Relaxed structures: amorphous SiO2/HfO2 with an oxide layer of 75% Ho and 25% Sc

Each slab has the added oxide between SiO2 below and HfO2 above. Learned potentials melted, quenched and relaxed it. DFT then relaxed only its middle, for up to 12 steps.

A slab (Hf24Ho6O108Sc2Si24), relaxed in r2SCAN:
164
Lattice="10.5 0 0 0 10.5 0 0 0 29" pbc="T T F"
O 6.786 10.088 5.31
O 1.712 0.873 5.438
O 9.535 0.22 5.515
O 4.285 0.281 5.503
O 4.627 8.132 5.569
O 4.343 5.45 5.816
O 7.779 2.079 5.869
O 3.583 2.873 5.861
O 2.183 6.984 5.884
Si 5.308 9.598 5.92
Si 8.001 0.454 6.047
Si 3.167 1.306 6.07
Si 0.483 0.132 6.249
O 9.868 6.897 6.194
Si 3.774 6.914 6.28
O 8.024 4.979 6.46
O 0.832 9.074 6.523
Si 4.42 4.039 6.644
Si 0.841 7.464 6.672
Si 7.532 3.424 6.793
O 5.934 3.531 6.851
Si 8.569 6.41 7.083
O 7.524 7.674 7.325
O 5.565 9.463 7.517
O 7.997 10.326 7.577
O 0.487 0.898 7.696
O 3.092 1.121 7.676
O 3.866 6.94 7.925
O 8.294 2.97 8.144
Si 7.041 9.083 8.079
O 3.903 4.361 8.158
O 1.005 6.893 8.196
Si 1.804 0.98 8.641
O 9.058 6.115 8.594
Si 3.947 5.738 9.032
Si 10.247 7.022 9.25
O 6.436 1.429 9.448
Si 7.985 2.02 9.448
O 9.844 8.606 9.409
O 2.076 10.12 9.524
O 8.978 0.747 9.726
O 5.516 6.059 9.663
O 7.315 9.101 9.67
O 1.475 2.107 9.825
Si 8.81 9.663 10.148
O 3.031 5.513 10.285
O 4.357 0.262 10.608
O 8.032 3.008 10.707
O 10.4 6.346 10.707
Si 5.574 1.285 10.812
Si 2.897 10.148 10.923
Si 6.12 6.439 11.125
O 7.755 6.609 11.238
O 5.171 2.733 11.435
Si 1.241 1.994 11.452
O 2.951 8.734 11.684
O 9.016 9.623 11.726
Si 9.236 6.232 11.829
O 5.311 7.672 11.811
O 2.128 0.706 11.907
O 6.541 0.678 12.009
Ho 3.627 4.338 11.964
O 5.807 5.175 12.109
O 10.27 1.858 12.185
Sc 7.03 3.653 12.152
O 1.644 3.353 12.263
O 9.153 4.717 12.46
Si 3.861 7.701 12.572
O 3.188 6.259 12.846
O 9.736 7.24 12.987
Sc 9.406 0.315 13.184
Si 6.46 0.895 13.61
Hf 10.389 3.541 13.621
O 7.018 2.451 13.905
O 0.266 9.684 13.98
Si 10.439 8.139 14.147
O 3.986 8.201 14.104
O 4.971 0.856 14.206
O 7.577 10.404 14.238
O 3.934 4.034 14.311
O 1.03 4.637 14.75
O 1.17 7.304 14.755
O 9.737 2.023 14.938
O 8.948 4.493 15.04
Ho 2.889 5.918 15.028
O 2.603 1.374 15.053
Ho 3.523 9.869 15.257
Hf 4.235 2.48 15.383
O 6.477 6.675 15.414
O 9.335 7.886 15.351
Ho 7.23 8.643 15.614
Hf 7.976 2.934 15.778
Hf 10.186 5.994 15.805
O 5.392 9.692 16.292
O 6.356 4.241 16.591
Si 5.9 5.836 16.628
Ho 1.196 1.45 16.746
O 6.269 1.806 16.693
O 4.263 6.004 16.796
O 3.189 2.785 17.029
O 1.29 6.051 17.067
O 2.343 10.097 17.173
O 9.007 6.077 17.334
O 7.823 9.655 17.479
O 8.519 2.93 17.68
Hf 6.005 0.022 18.008
O 6.348 6.424 18.106
O 0.992 2.949 18.304
Hf 6.335 3.001 18.534
O 10.096 0.752 18.683
O 4.825 1.561 18.821
O 4.765 9.114 18.802
Hf 0.847 6.275 18.944
Hf 3.087 2.947 19.005
O 4.779 4.182 19.003
Hf 2.965 9.748 19.044
Ho 4.309 6.322 19.084
Hf 8.211 6.304 19.079
O 10.02 7.867 19.069
Hf 8.998 9.626 19.108
Hf 9.748 2.823 19.212
O 10.008 4.889 19.444
O 7.347 1.101 19.46
O 2.287 7.874 19.49
O 2.308 1.091 19.622
O 7.407 4.453 19.613
O 2.334 4.887 19.562
O 7.515 8.159 19.672
O 3.485 2.85 21.218
O 8.736 2.846 21.214
O 3.486 6.348 21.216
O 8.735 6.344 21.215
O 3.485 9.847 21.217
O 8.734 9.844 21.215
O 0.957 2.846 21.413
O 6.207 2.845 21.412
O 0.957 6.347 21.412
O 6.206 6.345 21.41
O 0.957 9.847 21.412
O 6.206 9.845 21.41
Hf 2.069 1.097 21.701
Hf 7.319 1.095 21.697
Hf 2.07 4.598 21.701
Hf 7.32 4.595 21.697
Hf 2.071 8.097 21.7
Hf 7.319 8.096 21.697
Hf 4.734 2.845 22.802
Hf 9.982 2.845 22.8
Hf 4.733 6.345 22.801
Hf 9.982 6.345 22.8
Hf 4.734 9.845 22.802
Hf 9.983 9.844 22.801
O 0.628 1.095 23.224
O 3.436 1.099 23.175
O 5.878 1.095 23.223
O 8.685 1.098 23.172
O 0.626 4.596 23.223
O 3.436 4.602 23.176
O 5.878 4.594 23.223
O 8.686 4.597 23.173
O 0.628 8.096 23.224
O 3.436 8.098 23.176
O 5.879 8.095 23.22
O 8.685 8.096 23.172

A slab (Hf24Ho6O108Sc2Si24), relaxed in r2SCAN:
164
Lattice="10.5 0 0 0 10.5 0 0 0 29" pbc="T T F"
O 10.209 9.089 5.429
O 7.659 10.104 5.419
O 9.969 1.146 5.516
O 5.818 1.536 5.534
O 5.078 9.391 5.494
O 4.571 6.675 5.61
O 2.568 8.235 5.629
O 1.618 2.688 5.779
Si 9.177 10.267 5.949
Si 6.171 0 5.995
O 4.926 4.071 5.98
O 2.42 5.132 6.02
Si 4.148 8.184 6.083
Si 1.2 8.951 6.143
O 7.561 3.459 6.168
O 1.77 10.483 6.155
Si 0.911 1.338 6.285
Si 6.017 2.934 6.373
Si 4.015 5.354 6.398
Si 1.333 4.062 6.614
O 10.188 4.301 6.62
Si 8.727 3.839 7.258
O 0.701 8.116 7.447
O 6.209 0.022 7.625
O 9.097 10.41 7.589
O 4.386 8.223 7.706
O 0.667 1.459 7.885
O 5.759 2.565 7.944
O 4.184 5.686 8.007
O 1.819 3.884 8.135
O 8.077 5.046 8.119
O 8.884 2.545 8.231
Si 9.695 1.157 8.475
Si 5.887 1.155 8.735
Si 4.749 7.035 8.766
O 1.825 6.392 8.99
O 6.361 6.863 8.976
Si 0.97 7.788 8.982
Si 1.612 4.848 9.429
Si 7.214 5.573 9.415
O 4.527 1.1 9.62
O 1.907 8.894 9.701
O 10.132 7.521 9.816
O 7.019 0.714 9.865
O 9.789 0.684 9.989
O 0.141 4.9 10.146
O 4.165 7.54 10.157
O 6.125 4.712 10.307
O 2.675 4.284 10.487
O 8.266 5.941 10.573
Si 9.836 6.211 10.736
Si 3.032 8.496 10.82
Si 4.281 0.864 11.207
Si 7.034 0.211 11.421
O 3.669 9.893 11.363
Si 9.895 0.659 11.599
O 3.432 2.082 11.837
O 7.008 9.133 11.824
Si 3.124 3.689 11.892
Si 5.919 5.091 11.909
O 0.331 1.905 12.003
O 2.437 7.613 12.008
O 5.703 0.928 12.056
O 8.307 0.973 12.134
O 5.874 6.712 12.213
O 10.344 9.773 12.192
O 10.074 6.509 12.288
O 4.439 4.519 12.354
O 7.104 4.409 12.751
O 1.961 3.737 13.036
Si 6.554 8.016 12.979
Sc 0.711 8.223 13.066
Si 0.616 2.769 13.352
O 9.741 3.512 13.71
Ho 8.786 5.494 13.841
O 2.259 9.307 13.89
Ho 7.359 2.467 13.989
O 7.705 7.457 13.985
O 5.483 8.658 14.022
Ho 3.509 7.53 14.128
O 1.509 6.498 14.259
O 1.247 1.827 14.505
O 5.281 2.797 14.712
Sc 3.28 2.466 14.938
O 10.441 8.592 15.112
O 7.483 4.266 15.338
O 5.114 6.273 15.296
O 8.217 1.16 15.426
Ho 1.339 10.301 15.423
Hf 0.759 7.012 15.911
O 3.372 4.076 15.992
Hf 5.437 4.459 15.971
O 9.633 5.746 15.96
Ho 6.488 7.902 16.027
O 3.124 0.961 16.23
O 2.659 7.998 16.204
Hf 8.455 4.65 17.142
Hf 7.978 1.212 17.322
O 6.731 2.818 17.435
O 7.017 6.111 17.368
O 6.935 9.9 17.365
O 9.313 2.846 17.473
O 1.376 9.846 17.704
O 1.454 2.697 17.773
O 1.425 6.314 17.75
O 5.105 8.032 17.775
O 5.002 4.586 17.983
Ho 2.819 4.491 18.103
Hf 2.688 1.052 18.189
Hf 3.015 8.099 18.165
O 9.413 0.735 18.783
O 9.656 8.006 18.812
O 3.858 9.953 18.82
O 3.868 2.475 18.908
O 9.466 4.853 18.928
Hf 5.857 9.659 19.046
Hf 0.054 2.818 19.119
Hf 5.708 6.312 19.073
O 3.705 6.43 19.078
Hf 5.745 2.933 19.212
Hf 0.172 6.376 19.342
Hf 0.091 9.706 19.27
O 6.586 1.065 19.574
O 1.332 1.051 19.773
O 1.355 4.484 19.779
O 6.709 4.608 19.806
O 6.692 8.012 19.789
O 1.581 8.109 19.769
O 0.241 2.801 21.392
O 5.491 2.803 21.396
O 0.246 6.304 21.394
O 5.494 6.301 21.395
O 0.243 9.805 21.395
O 5.494 9.804 21.396
O 2.769 2.803 21.594
O 8.02 2.801 21.591
O 2.773 6.301 21.592
O 8.022 6.302 21.589
O 2.772 9.803 21.592
O 8.021 9.802 21.598
Hf 1.658 1.051 21.877
Hf 6.909 1.052 21.881
Hf 1.659 4.552 21.878
Hf 6.908 4.552 21.878
Hf 1.66 8.052 21.878
Hf 6.91 8.052 21.88
Hf 4.244 2.802 22.983
Hf 9.495 2.801 22.979
Hf 4.246 6.3 22.982
Hf 9.495 6.301 22.979
Hf 4.246 9.802 22.981
Hf 9.498 9.801 22.983
O 0.291 4.551 23.349
O 0.294 1.053 23.351
O 3.101 1.052 23.405
O 5.542 1.054 23.354
O 8.352 1.054 23.407
O 3.099 4.552 23.407
O 5.541 4.551 23.352
O 8.35 4.552 23.402
O 8.352 8.049 23.406
O 0.293 8.053 23.35
O 3.102 8.053 23.404
O 5.543 8.05 23.352

A slab (Hf24Ho6O108Sc2Si24), relaxed in r2SCAN:
164
Lattice="10.5 0 0 0 10.5 0 0 0 30" pbc="T T F"
O 7.376 3.233 5.492
O 6.539 0.26 5.9
Si 7.037 1.801 6.277
O 9.09 5.178 6.392
O 6.461 5.6 6.446
Si 7.638 4.477 6.533
O 8.537 1.467 6.805
O 4.227 7.091 6.906
O 10.352 9.984 6.861
O 5.668 2.308 7.017
O 6.605 8.215 6.964
O 0.634 2.072 7.085
O 10.481 7.232 7.12
Si 6.073 9.755 7.116
Si 5.798 6.813 7.275
O 4.453 9.65 7.253
Si 9.944 0.983 7.391
O 2.06 8.692 7.387
O 3.15 3.108 7.482
O 0.946 4.693 7.494
Si 10.15 5.696 7.517
Si 0.469 8.68 7.637
Si 3.575 8.362 7.723
Si 1.544 3.213 7.823
O 7.687 3.846 8.031
Si 4.573 2.698 8.143
O 6.627 10.364 8.532
O 5.784 6.479 8.882
O 9.738 0.863 8.992
O 9.519 5.755 9.011
O 4.537 1.378 9.098
O 5.279 3.87 9.057
O 0.088 8.867 9.219
O 3.736 7.984 9.312
O 1.504 2.949 9.411
Si 6.876 3.673 9.415
Si 5.978 0.838 9.664
O 6.976 2.099 9.83
Si 10.482 10.323 9.991
Si 4.831 7.078 10.057
O 1.453 0.464 10.33
O 7.42 4.517 10.637
Si 1.456 2.051 10.768
Ho 10.268 6.215 10.918
O 3.914 6.123 10.995
O 5.691 8.014 11.024
O 5.946 0.039 11.053
O 9.624 10.319 11.36
O 0.03 2.261 11.551
O 2.667 2.359 11.799
O 2.695 8.414 11.99
Si 5.923 9.245 12.003
Si 2.905 6.835 12.088
Si 7.791 4.876 12.175
O 1.504 6.032 12.167
Si 9.536 1.178 12.276
O 7.255 6.401 12.287
O 7.99 1.631 12.375
O 5.218 2.217 12.387
O 9.386 4.919 12.384
O 9.653 7.641 12.405
O 7.325 8.934 12.835
Si 3.733 2.441 13.037
Si 8.164 7.538 13.016
Si 6.688 2.311 13.082
O 7.022 3.89 13.19
O 5.004 9.507 13.293
O 3.602 6.604 13.569
O 3.759 3.91 13.746
O 10.15 0.896 13.755
Ho 2.852 9.527 13.796
O 3.409 1.292 14.162
Ho 0.184 6.469 14.26
Si 3.322 5.298 14.481
O 8.399 6.97 14.501
O 6.541 1.649 14.552
O 1.294 8.261 14.755
O 1.829 5.059 15.073
Ho 6.454 9.695 15.118
O 8.517 9.771 15.114
Si 9.554 0.466 15.219
O 4.169 5.674 15.838
O 4.064 9.399 15.781
O 7.699 4.56 15.901
O 8.909 1.733 16.047
Sc 4.22 1.177 16.187
O 0.193 0.005 16.277
Hf 7.075 2.76 16.301
O 6.359 7.726 16.305
Hf 7.973 6.396 16.534
O 9.918 6.997 16.503
O 5.021 2.989 16.581
Sc 0.724 8.501 16.642
Hf 4.338 7.608 16.656
O 6.145 0.665 16.86
Ho 2.984 4.048 17.04
O 2.657 1.861 17.178
O 2.289 7.362 17.262
Ho 9.635 0.974 18.128
O 7.81 2.566 18.308
O 7.729 5.638 18.399
O 1.438 4.938 18.497
O 4.121 5.109 18.6
O 4.383 7.807 18.599
O 0.983 10.014 18.594
O 7.892 10.264 18.741
O 4.319 0.209 18.801
Hf 6.268 1.028 18.919
Hf 2.375 1.085 19.064
Hf 2.709 6.511 19.066
O 0.539 2.193 19.225
O 5.897 2.816 19.824
Hf 7.678 4.306 19.782
O 2.904 2.803 19.961
O 9.637 7.943 20.012
Hf 0.965 3.924 20.157
Hf 4.492 9.105 20.242
Hf 4.465 4.091 20.32
Hf 7.966 9.017 20.341
O 2.497 8.012 20.353
O 6.211 8.121 20.37
Hf 0.698 9.104 20.377
O 9.579 4.591 20.47
O 6.11 0.089 20.718
O 2.547 0.021 20.78
O 6.141 5.208 20.76
O 2.604 5.261 20.79
O 9.651 10.452 20.776
O 0.876 4.052 22.401
O 4.37 4.053 22.4
O 7.873 4.057 22.395
O 0.871 9.303 22.398
O 4.379 9.305 22.396
O 7.87 9.305 22.398
O 0.872 1.328 22.598
O 4.376 1.328 22.591
O 7.874 1.333 22.582
O 0.876 6.578 22.593
O 4.373 6.58 22.589
O 7.873 6.581 22.591
Hf 2.623 0.216 22.881
Hf 6.126 0.213 22.88
Hf 9.621 0.215 22.882
Hf 2.624 5.463 22.886
Hf 6.122 5.465 22.881
Hf 9.623 5.467 22.881
Hf 0.873 2.801 23.985
Hf 4.375 2.798 23.983
Hf 7.873 2.799 23.977
Hf 0.874 8.049 23.981
Hf 4.375 8.049 23.981
Hf 7.872 8.05 23.982
O 2.624 9.342 24.35
O 6.128 1.649 24.405
O 2.625 1.65 24.409
O 9.619 1.652 24.408
O 2.623 4.091 24.359
O 6.122 4.09 24.351
O 9.622 4.093 24.352
O 2.625 6.902 24.409
O 6.122 6.899 24.408
O 9.623 6.901 24.407
O 6.123 9.342 24.356
O 9.618 9.343 24.353

A slab (Hf24Ho6O108Sc2Si24), relaxed in r2SCAN:
164
Lattice="10.5 0 0 0 10.5 0 0 0 29" pbc="T T F"
O 6.931 1.698 5.127
O 6.355 4.455 5.356
O 7.755 9.486 5.351
O 8.863 3.273 5.476
O 6.727 7.056 5.626
O 9.401 7.14 5.714
Si 7.271 3.165 5.771
Si 6.895 0.259 5.928
O 5.298 10.439 5.93
O 0.881 2.665 5.964
O 4.234 6.1 6.041
Si 8.002 7.991 6.013
Si 5.842 5.8 6.171
O 1.516 6.285 6.179
O 3.029 1.208 6.548
Si 10.006 3.238 6.613
O 3.01 3.944 6.571
Si 10.464 6.344 6.72
Si 2.876 5.554 6.764
Si 2.219 2.569 6.883
Si 4.367 0.51 7.134
O 10.113 4.796 7.059
O 7.133 3.147 7.383
O 7.339 0.576 7.487
O 8.03 8.326 7.597
O 6.109 5.636 7.759
O 9.803 2.257 7.931
O 5.075 1.674 8.036
O 10.271 7.116 8.144
O 4.183 9.731 8.096
Si 6.678 1.872 8.254
O 2.779 5.827 8.364
O 1.797 2.549 8.462
Si 8.895 7.682 8.802
O 5.46 7.697 9.107
Si 0.379 2.295 9.209
Si 6.393 6.38 9.159
O 7.992 6.45 9.307
Si 4.215 8.722 9.324
O 2.725 8.103 9.395
Si 2.427 6.568 9.71
O 6.968 2.086 9.821
O 0.282 0.97 10.128
O 9.027 8.616 10.118
O 0.336 3.544 10.274
O 4.781 3.435 10.508
O 1.045 6.389 10.499
O 6.122 5.638 10.598
O 3.554 5.89 10.621
O 4.354 9.306 10.797
Si 5.925 2.39 11.049
Si 4.738 4.94 11.056
O 6.904 9.71 11.268
O 5.152 1.079 11.515
Si 8.394 9.126 11.558
Si 0.244 0.663 11.763
Si 5.403 10.019 11.784
Si 0.618 3.599 11.876
Si 0.799 6.433 12.11
O 9.367 10.329 12.06
O 6.68 3.038 12.324
O 1.536 10.427 12.316
O 2.176 3.773 12.433
O 10.45 5.022 12.403
O 0.09 2.186 12.469
O 0.235 7.814 12.6
O 4.579 5.032 12.664
O 8.121 8.061 12.776
O 2.251 6.363 12.889
Si 3.031 4.967 13.215
O 4.939 9.501 13.246
Ho 7.356 5.886 13.457
Ho 2.567 9.209 13.731
Si 6.15 2.689 13.92
O 4.575 2.391 13.951
Sc 9.765 8.217 14.286
O 7.02 1.437 14.448
O 6.475 4.165 14.585
O 9.047 6.311 14.677
O 5.992 6.809 14.705
O 3.096 4.736 14.77
Sc 5.892 8.753 14.922
O 2.23 0.235 15.14
Ho 2.762 2.4 15.09
O 1.164 8.226 15.192
O 9.887 10.115 15.165
Ho 4.953 5.152 15.936
O 4.245 8.67 15.897
Ho 8.365 0.87 15.957
O 0.866 3.29 16.128
Ho 9.756 4.852 16.164
O 7.353 9.324 16.231
O 8.344 3.317 16.407
Hf 1.023 9.746 16.476
O 4.01 3.142 16.616
O 3.528 6.194 17.59
O 9.161 6.6 17.578
O 1.853 0.943 17.7
O 6.058 4.454 17.844
Hf 4.128 8.143 17.802
O 9.778 9.44 17.767
O 9.462 1.581 17.917
O 6.137 7.323 17.867
Hf 8.028 8.289 17.866
O 6.219 1.823 18.04
O 2.284 8.934 17.977
Hf 0.862 2.705 18.06
Hf 7.88 3.12 18.336
O 9.956 4.179 18.403
Hf 4.501 3.131 18.482
O 2.403 3.811 18.752
O 4.529 9.774 19.035
O 7.681 9.774 19.233
Hf 2.405 0.02 19.45
Hf 2.776 5.689 19.438
Hf 6.11 5.878 19.406
Hf 9.63 0.234 19.483
Hf 6.075 0.471 19.525
Hf 9.507 5.848 19.454
O 7.786 4.636 19.675
O 0.905 6.491 19.792
O 0.784 1.727 19.924
O 4.283 1.677 19.898
O 4.53 4.601 19.858
O 4.299 7.127 19.893
O 7.908 7.165 19.859
O 7.891 1.754 19.977
O 0.76 9.678 19.982
O 2.597 0.607 21.581
O 6.1 0.608 21.58
O 9.595 0.602 21.578
O 2.591 5.856 21.579
O 6.098 5.858 21.576
O 9.601 5.851 21.577
O 2.598 3.132 21.769
O 6.097 3.134 21.767
O 9.597 3.127 21.773
O 2.597 8.382 21.77
O 6.097 8.384 21.768
O 9.599 8.379 21.77
Hf 0.848 2.014 22.061
Hf 4.347 2.017 22.062
Hf 7.846 2.014 22.063
Hf 0.847 7.262 22.063
Hf 4.346 7.268 22.059
Hf 7.846 7.266 22.057
Hf 2.597 4.6 23.161
Hf 6.097 4.601 23.158
Hf 9.597 4.599 23.161
Hf 2.598 9.849 23.162
Hf 9.597 9.848 23.161
Hf 6.098 9.85 23.161
O 0.845 0.639 23.533
O 4.348 0.642 23.532
O 7.848 0.641 23.537
O 0.845 5.89 23.538
O 4.346 5.892 23.529
O 7.847 5.893 23.529
O 0.848 3.449 23.587
O 4.348 3.451 23.587
O 7.844 3.451 23.587
O 0.848 8.698 23.589
O 4.348 8.7 23.589
O 7.846 8.7 23.584

A slab (Hf24Ho6O108Sc2Si24), relaxed in r2SCAN:
164
Lattice="10.5 0 0 0 10.5 0 0 0 29" pbc="T T F"
O 0.493 5.216 5.125
O 2.573 7.153 5.313
O 10.473 7.84 5.568
O 10.097 2.412 5.728
Si 1.056 6.641 5.75
O 5.292 7.533 5.832
O 3.752 9.564 5.865
O 7.954 8.522 5.978
Si 0.107 3.94 6.117
O 7.368 5.939 6.192
Si 3.743 7.962 6.165
O 5.491 1.182 6.331
Si 6.806 7.455 6.448
Si 9.496 8.738 6.52
O 10.063 10.273 6.455
O 2.925 1.389 6.604
Si 4.159 0.345 6.757
Si 9.605 1.288 6.837
O 1.523 3.655 6.821
O 8.011 1.134 6.865
O 6.892 3.44 6.985
O 9.396 4.462 7.055
Si 7.82 4.749 7.218
Si 6.64 1.864 7.262
O 1.114 6.364 7.342
Si 2.595 2.684 7.494
O 3.295 7.754 7.729
O 3.906 3.559 7.814
O 6.683 7.696 8.06
O 9.544 8.254 8.081
O 10.08 1.79 8.331
O 5.128 5.672 8.281
O 4.412 10.347 8.293
Si 2.109 6.927 8.474
O 7.615 5.301 8.736
O 6.284 1.548 8.828
O 2.072 2.208 8.931
Si 4.027 4.717 8.934
Si 6.416 6.373 8.944
O 2.702 5.606 9.205
O 1.282 7.875 9.447
Si 5.149 0.61 9.527
Si 0.631 1.828 9.532
Si 10.16 7.73 9.538
O 9.858 6.268 10.189
O 0.562 0.406 10.288
O 4.459 4.102 10.329
O 5.874 9.984 10.395
O 6.382 6.672 10.514
O 4.318 1.526 10.587
O 0.241 2.917 10.647
O 8.307 0.376 10.662
O 9.703 8.743 10.68
Si 9.782 10.276 11.054
Si 4.083 2.936 11.386
Si 7.05 10.138 11.479
O 8.634 4.445 11.735
Si 9.689 5.65 11.735
O 2.563 3.011 11.932
Si 0.977 3.303 12.04
Si 6.263 7.387 11.974
O 4.795 7.984 12.124
O 7.327 8.661 12.069
Ho 7.297 2.851 12.152
O 0.692 4.891 12.255
O 5.143 3.258 12.549
O 9.83 0.052 12.632
O 6.789 0.69 12.67
O 9.6 6.784 12.848
O 6.658 6.409 13.217
O 0.363 2.422 13.27
O 2.016 8.241 13.718
Si 10.309 0.986 13.867
Sc 3.999 8.063 13.87
O 7.223 3.161 14.141
Ho 5.525 4.84 14.267
Ho 1.201 6.11 14.34
O 3.857 6.158 14.254
O 0.959 0.095 14.535
O 4.683 9.927 14.637
Ho 8.478 6.993 14.776
Ho 6.891 0.35 14.852
O 9.095 1.326 14.859
Si 1.218 9.034 14.882
O 9.795 5.305 15.062
O 10.487 8.078 15.241
Ho 8.81 3.58 15.546
O 7.288 8.844 15.615
O 7.052 5.311 15.772
O 2.447 1.734 16.058
O 1.931 5.245 16.066
Hf 3.857 0.339 16.156
O 5.602 1.506 16.194
O 2.286 9.163 16.164
O 10.451 3.394 17.464
O 8.208 7.007 17.455
O 7.659 0.234 17.622
Hf 1.28 1.812 17.639
O 7.884 3.428 17.553
Hf 6.952 8.719 17.586
O 5.072 9.896 17.572
O 0.058 0.037 17.681
O 5.591 7.061 17.688
O 5.383 3.76 17.76
Sc 1.409 5.087 17.83
Hf 6.83 5.37 17.777
O 0.546 7.105 17.922
Hf 6.564 1.945 17.988
Hf 1.344 8.938 18.068
O 2.635 0.339 18.254
O 2.411 3.151 18.572
O 3.111 5.566 18.9
Hf 9.194 0.127 19.226
Hf 9.332 3.512 19.237
Hf 9.443 6.998 19.169
O 2.986 8.518 19.173
O 8.259 8.786 19.211
Hf 4.105 3.8 19.262
O 8.207 5.282 19.293
Hf 4.378 7.034 19.292
Hf 4.19 10.257 19.328
O 5.14 1.716 19.519
O 8.043 1.856 19.535
O 0.148 1.788 19.671
O 0.167 5.181 19.703
O 5.531 5.349 19.77
O 5.536 8.767 19.79
O 0.199 8.905 19.76
O 4.279 0.039 21.384
O 9.529 0.036 21.38
O 4.279 3.543 21.386
O 9.53 3.538 21.376
O 4.278 7.039 21.387
O 9.527 7.037 21.377
O 1.558 0.036 21.583
O 6.808 0.035 21.57
O 1.56 3.535 21.58
O 6.809 3.536 21.571
O 1.559 7.038 21.582
O 6.805 7.034 21.578
Hf 0.446 1.785 21.865
Hf 5.694 1.785 21.861
Hf 0.446 5.286 21.862
Hf 5.691 5.283 21.869
Hf 0.445 8.785 21.865
Hf 5.693 8.786 21.864
Hf 3.033 0.036 22.971
Hf 8.279 0.034 22.962
Hf 3.031 3.535 22.973
Hf 8.282 3.533 22.961
Hf 3.031 7.036 22.973
Hf 8.282 7.032 22.963
O 4.329 1.789 23.338
O 9.577 1.788 23.336
O 4.328 5.287 23.348
O 9.577 5.283 23.333
O 4.33 8.788 23.342
O 9.578 8.782 23.336
O 1.886 1.786 23.397
O 7.135 1.783 23.385
O 1.885 5.286 23.392
O 7.136 5.282 23.391
O 1.887 8.786 23.396
O 7.137 8.787 23.386

A slab (Hf24Ho6O108Sc2Si24), relaxed in r2SCAN:
164
Lattice="10.5 0 0 0 10.5 0 0 0 29" pbc="T T F"
O 1.396 0.926 5.311
O 4.021 1.155 5.353
O 2.792 8.955 5.358
O 6.609 2.054 5.506
O 0.823 3.657 5.616
Si 2.76 0.124 5.771
O 9.337 1.757 5.758
O 4.261 6.503 5.808
O 4.731 3.863 5.881
Si 0.438 2.083 6.001
Si 5.057 2.26 6.039
O 1.676 6.366 6.205
Si 2.963 7.455 6.188
O 9.622 5.495 6.417
Si 7.914 2.068 6.511
Si 0.707 5.04 6.555
Si 5.08 5.308 6.606
O 6.716 5.609 6.619
O 8.079 3.522 7.215
Si 8.201 5.135 7.188
O 2.84 0.066 7.39
O 0.707 1.94 7.583
O 7.493 1.018 7.702
O 5.08 1.998 7.652
O 3.342 8.028 7.665
O 5.368 9.921 7.965
O 1.086 4.467 8.067
O 4.499 5.243 8.135
Si 3.788 9.513 8.159
Si 6.01 0.874 8.381
O 8.447 5.785 8.645
Si 0.792 3.009 8.786
O 9.867 2.773 9.572
Si 4.344 5.601 9.697
O 3.311 9.501 9.693
O 1.999 2.673 9.818
Si 9.247 6.582 9.827
O 9.125 8.21 9.83
O 6.21 1.222 9.938
O 0.316 6.244 9.902
O 5.494 6.721 10.07
O 2.891 6.071 10.222
O 9.006 0.267 10.515
O 4.742 4.256 10.516
O 6.856 8.958 10.699
Si 9.425 1.832 10.848
Si 8.502 9.263 10.927
Si 1.46 5.935 11.031
O 8.586 6.092 11.213
Si 5.88 7.778 11.223
Si 3.58 9.6 11.251
Si 1.679 2.855 11.418
O 4.439 0.387 11.546
Si 5.869 1.064 11.512
O 1.24 4.4 11.55
O 0.381 1.771 11.648
O 8.455 2.563 11.846
O 4.44 8.299 11.796
Si 5.232 4.044 12.024
O 5.569 2.479 12.285
O 6.756 4.595 12.265
O 1.297 6.884 12.311
O 2.38 9.583 12.28
O 6.942 0.423 12.504
O 2.601 2.273 12.549
Si 7.658 5.904 12.499
O 8.87 8.885 12.479
O 6.586 7.157 12.559
O 4.273 4.619 13.141
Ho 1.349 0.656 13.335
Ho 7.452 2.585 13.703
Ho 10.273 7.469 13.737
O 8.605 5.88 13.781
Sc 3.391 8.391 13.917
Sc 7.237 9.504 13.974
O 5.173 9.399 14.264
O 1.296 8.861 14.394
O 10.245 0.341 14.917
O 4.123 6.741 14.91
O 6.557 4.358 14.979
O 7.326 0.719 15.053
Hf 4.595 4.663 15.116
O 2.522 0.916 15.215
O 8.998 2.996 15.287
O 8.53 8.357 15.395
O 0.324 6.079 15.522
O 2.505 4.419 15.671
Ho 4.768 0.303 15.906
Ho 8.602 5.058 15.882
O 3.135 8.986 16.03
O 4.702 2.716 16.072
Hf 1.281 9.946 16.099
Hf 8.948 1.252 16.244
Si 1.429 5.38 16.46
Ho 2.392 2.497 16.824
Hf 4.044 7.4 16.794
O 4.795 5.412 17.145
O 5.503 8.931 17.142
O 0.499 1.118 17.209
Hf 8.861 8.403 17.34
O 0.669 4.216 17.395
O 2.346 6.367 17.444
O 7.358 2.069 17.487
O 7.324 4.642 17.643
O 0.239 9.089 17.624
O 8.158 10.296 17.586
O 3.585 0.749 17.675
O 9.016 6.457 17.716
Hf 5.805 3.337 17.799
O 3.781 3.403 18.508
Si 5.751 8.574 18.723
O 7.19 7.804 18.767
O 4.537 7.454 18.909
Hf 0.412 0.341 19.209
Hf 7.637 0.957 19.238
O 9.483 2.013 19.243
O 1.7 2.137 19.249
Hf 3.811 5.408 19.155
Hf 7.675 5.81 19.172
Hf 0.344 3.653 19.313
O 5.722 1.962 19.371
Hf 3.666 1.426 19.485
O 5.734 4.858 19.68
O 5.8 9.863 19.683
O 9.193 4.696 19.828
O 2.032 4.768 19.828
O 9.156 9.997 19.843
O 2.223 10.204 19.81
O 0.42 0.754 21.43
O 3.93 0.754 21.432
O 7.42 0.754 21.433
O 0.425 6.005 21.43
O 3.928 6.003 21.431
O 7.422 6.005 21.431
O 0.425 3.474 21.619
O 3.927 3.473 21.621
O 7.429 3.474 21.623
O 0.42 8.725 21.633
O 3.924 8.724 21.63
O 7.418 8.723 21.632
Hf 2.176 4.588 21.908
Hf 5.677 4.591 21.908
Hf 9.176 4.589 21.909
Hf 2.172 9.836 21.914
Hf 5.672 9.841 21.919
Hf 9.169 9.837 21.916
Hf 0.423 2.001 23.013
Hf 3.924 2.002 23.015
Hf 7.424 2.003 23.017
Hf 0.421 7.248 23.019
Hf 3.923 7.249 23.019
Hf 7.419 7.248 23.02
O 2.172 0.702 23.386
O 5.673 0.706 23.396
O 9.17 0.703 23.389
O 2.173 3.144 23.433
O 5.675 3.148 23.434
O 9.177 3.146 23.439
O 2.172 5.949 23.386
O 5.673 5.951 23.39
O 9.173 5.951 23.388
O 2.172 8.392 23.442
O 5.67 8.395 23.448
O 9.168 8.393 23.444
